Relaxed structures: P63/mmc La(0001) on R-3 Y6WO12(11-20)

9 cells of La(0001) on 2 of Y6WO12(11-20), with [1-100] along [1-10-1]; the film is strained by −0.1% and −4.6% in the plane and +3.0% along its normal. The learned potential PET-MAD placed the film on the substrate, for up to three pairs of terminations. DFT then relaxed up to 6 Å on each side of the interface, with the rest of the substrate held and the rest of the film rigid, and the same atoms of each slab alone.

The strained slab of P63/mmc La(0001) alone (La36), relaxed in r2SCAN+rVV10:
36
Lattice="6.4185 0 0 2.5511 16.278 0 0 0 22.4" pbc="T T F"
La 2.767 0.804 6.823
La 5.904 2.604 6.833
La 2.616 4.433 6.827
La 2.457 8.036 6.812
La 5.583 9.833 6.817
La 2.29 11.667 6.814
La 5.435 13.473 6.829
La 8.586 15.272 6.841
La 5.76 6.218 6.853
La 1.572 2.644 9.645
La 4.694 4.445 9.645
La 7.692 9.866 9.628
La 4.398 11.689 9.63
La 4.255 15.315 9.637
La 4.837 0.821 9.668
La 1.417 6.269 9.662
La 4.543 8.061 9.66
La 7.536 13.478 9.668
La 3.18 1.696 12.768
La 6.317 3.504 12.768
La 3.034 5.313 12.768
La 6.17 7.122 12.768
La 2.888 8.93 12.768
La 6.024 10.739 12.768
La 2.742 12.548 12.768
La 5.878 14.356 12.768
La 2.595 16.165 12.768
La 1.014 1.644 15.581
La 4.15 3.453 15.581
La 0.868 5.261 15.581
La 4.004 7.07 15.581
La 7.14 8.879 15.581
La 3.858 10.687 15.581
La 6.994 12.496 15.581
La 3.712 14.305 15.581
La 6.848 16.113 15.581
